Relaxed crystal structures

BiSb2Se4 (Cmcm), relaxed in r2SCAN+rVV10:
{"group": "Cmcm", "cell": {"a": 4.134, "b": 13.321, "c": 13.884}, "sites": [["Bi", "4c", 0, 0.0999, 0.25], ["Sb", "8f", 0, 0.3641, 0.0577], ["Se", "4a", 0, 0, 0], ["Se", "4c", 0, 0.456, 0.25], ["Se", "8f", 0, 0.2718, 0.6217]]}

Cs2BiSb2 (Fmmm), relaxed in r2SCAN+rVV10:
{"group": "Fmmm", "cell": {"a": 9.906, "b": 11.638, "c": 16.482}, "sites": [["Cs", "8f", 0.25, 0.25, 0.25], ["Cs", "8h", 0, 0.2508, 0], ["Bi", "8i", 0, 0, 0.3273], ["Sb", "16n", 0.2494, 0, 0.416]]}

Ag2BiSbSe4 (I-4m2), relaxed in r2SCAN+rVV10:
{"group": "I-4m2", "cell": {"a": 5.735, "c": 11.659}, "sites": [["Ag", "2a", 0, 0, 0], ["Ag", "2c", 0, 0.5, 0.25], ["Bi", "2b", 0, 0, 0.5], ["Sb", "2d", 0, 0.5, 0.75], ["Se", "4e", 0, 0, 0.2478], ["Se", "4f", 0, 0.5, 0.5044]]}

Cs2BiSb2 (Fmmm), relaxed in r2SCANh:
{"group": "Fmmm", "cell": {"a": 10.36, "b": 11.503, "c": 16.946}, "sites": [["Cs", "8f", 0.25, 0.25, 0.25], ["Cs", "8h", 0, 0.2444, 0], ["Bi", "8i", 0, 0, 0.3327], ["Sb", "16n", 0.2374, 0, 0.4186]]}

BiSb2 (P-3m1), relaxed in r2SCAN+rVV10:
{"group": "P-3m1", "cell": {"a": 4.391, "c": 23.262}, "sites": [["Bi", "2c", 0, 0, 0.1154], ["Bi", "2d", "1/3", "2/3", 0.4447], ["Sb", "2c", 0, 0, 0.3769], ["Sb", "2d", "1/3", "2/3", 0.2183], ["Sb", "2d", "1/3", "2/3", 0.718], ["Sb", "2d", "1/3", "2/3", 0.9526]]}

Sn3Bi2Sb6 (R-3m), relaxed in r2SCAN+rVV10:
{"group": "R-3m", "cell": {"a": 4.402, "c": 60.374}, "sites": [["Sn", "3a", 0, 0, 0], ["Sn", "6c", 0, 0, 0.2779], ["Bi", "6c", 0, 0, 0.1807], ["Sb", "6c", 0, 0, 0.0896], ["Sb", "6c", 0, 0, 0.3632], ["Sb", "6c", 0, 0, 0.4479]]}

Au2BiSb3 (R-3), relaxed in r2SCAN+rVV10:
{"group": "R-3", "cell": {"a": 9.662, "c": 11.452}, "sites": [["Au", "3a", 0, 0, 0], ["Au", "9e", 0.5, 0, 0], ["Bi", "6c", 0, 0, 0.3689], ["Sb", "18f", 0.0034, 0.2527, 0.8759]]}

AuBiSb (C2), relaxed in r2SCAN+rVV10:
{"group": "C2", "cell": {"a": 7.237, "b": 7.19, "c": 7.311, "beta": 116.84}, "sites": [["Au", "4c", 0.2431, 0, 0.2316], ["Bi", "4c", 0.2352, 0.8562, 0.5921], ["Sb", "4c", 0.2215, 0.6468, 0.094]]}

CdBiSb (P1), relaxed in r2SCAN+rVV10:
{"group": "P1", "cell": {"a": 4.249, "b": 6.438, "c": 6.906, "alpha": 103.76, "beta": 108.59, "gamma": 89.9}, "sites": [["Cd", "1a", 0, 0, 0], ["Cd", "1a", 0.0115, 0.4895, 0.0094], ["Bi", "1a", 0.3583, 0.1824, 0.6916], ["Bi", "1a", 0.3751, 0.6608, 0.6981], ["Sb", "1a", 0.6608, 0.0503, 0.3289], ["Sb", "1a", 0.6674, 0.6073, 0.3342]]}

HgBiSb (C2/m), relaxed in r2SCAN+rVV10:
{"group": "C2/m", "cell": {"a": 6.333, "b": 6.272, "c": 9.143, "beta": 91.08}, "sites": [["Hg", "4i", 0.2505, 0, 0.0137], ["Bi", "4i", 0.2221, 0, 0.6798], ["Sb", "4i", 0.2519, 0, 0.3338]]}

Hg3Bi4Sb2 (P-1), relaxed in r2SCAN+rVV10:
{"group": "P-1", "cell": {"a": 6.538, "b": 9.267, "c": 9.377, "alpha": 88.94, "beta": 80.73, "gamma": 79.89}, "sites": [["Hg", "2i", 0.0034, 0.3333, 0.171], ["Hg", "2i", 0.2468, 0.0145, 0.4959], ["Hg", "2i", 0.4964, 0.6723, 0.8326], ["Bi", "2i", -0.0216, 0.3429, 0.8296], ["Bi", "2i", -0.0149, 0.0101, 0.1653], ["Bi", "2i", 0.4287, 0.6741, 0.5026], ["Bi", "2i", 0.4451, 0.3315, 0.833], ["Sb", "2i", -0.0212, 0.6609, 0.4968], ["Sb", "2i", 0.4445, 0.9992, 0.1564]]}

Pb4Bi2Se7 (C2/m), relaxed in r2SCAN+rVV10:
{"group": "C2/m", "cell": {"a": 13.596, "b": 6.03, "c": 9.554, "beta": 99.48}, "sites": [["Bi", "4i", 0.2098, 0, 0.1414], ["Pb", "4i", 0.0744, 0, 0.7308], ["Pb", "4i", 0.3613, 0, 0.5684], ["Se", "2a", 0, 0, 0], ["Se", "4i", 0.1471, 0, 0.4229], ["Se", "4i", 0.2878, 0, 0.8742], ["Se", "4i", 0.4153, 0, 0.2854]]}
